Relaxed point defects in NiAlLiBr6 (C2)

Each is one defect in a periodic cell, named by the atoms that it adds and removes. Nearby atoms may have rearranged, and its site needn't be the most stable one. Unless it was free, the lattice is the bulk crystal's, which may come from another functional.

One Al vacancy (Al6Br42Li7Ni7, net moment 11 μB), relaxed in r2SCAN:
62
Lattice="0 11.1436 0 7.5234 -5.5718 6.4819 -0.0533 22.2872 -19.377" pbc="T T T"
Br 0.831 22.497 -17.964
Br 1.063 25.9 -18.039
Br 1.286 29.76 -17.958
Br 0.064 16.723 -14.416
Br 3.056 25.939 -14.429
Br 3.155 18.754 -14.325
Br 3.323 22.283 -14.281
Li 0.986 22.275 -12.953
Al 1.03 26.048 -13.006
Li 4.432 16.602 -12.923
Ni 1.029 18.585 -12.937
Ni 4.226 24.121 -12.921
Al 4.237 20.388 -12.79
Br 2.167 24.242 -11.57
Br 5.24 14.583 -11.526
Br 1.976 16.683 -11.532
Br 5.306 18.671 -11.388
Br 2.136 20.344 -11.446
Br 5.175 22.21 -11.392
Br 1.179 11.119 -7.875
Br 4.216 13.13 -7.893
Br 0.935 14.761 -7.863
Br 7.39 14.779 -7.909
Br 4.387 16.692 -7.902
Br 1.035 18.696 -7.868
Br 7.441 18.709 -7.919
Br 4.181 20.355 -7.882
Li 5.335 11.159 -6.461
Al 5.332 14.861 -6.468
Ni 5.346 18.581 -6.464
Al 2.138 9.289 -6.427
Ni 2.124 13.009 -6.431
Li 2.135 16.73 -6.434
Br 3.254 7.558 -5.002
Br 0.08 9.207 -4.986
Br 6.535 9.189 -5.032
Br 3.084 11.12 -4.993
Br 0.029 13.137 -4.976
Br 6.435 13.124 -5.027
Br 3.289 14.783 -5.013
Br 6.291 16.691 -5.02
Br 2.295 5.495 -1.503
Br 2.164 13.099 -1.507
Br 5.334 3.629 -1.449
Br 2.231 9.011 -1.369
Br 5.494 11.111 -1.363
Br 5.303 7.527 -1.325
Al 3.233 3.672 -0.105
Ni 0 1.884 0
Ni 6.442 1.87 0.042
Li 0 5.803 0
Ni 3.244 7.406 0.026
Li 3.038 11.03 0.028
Li 6.485 5.559 0.058
Al 6.44 9.332 0.111
Br 4.316 2.039 1.43
Br 4.148 5.567 1.385
Br 4.414 9.224 1.534
Br 7.406 11.151 1.521
Br 6.407 -1.959 5.144
Br 6.184 1.901 5.063
Br 6.639 5.782 5.068
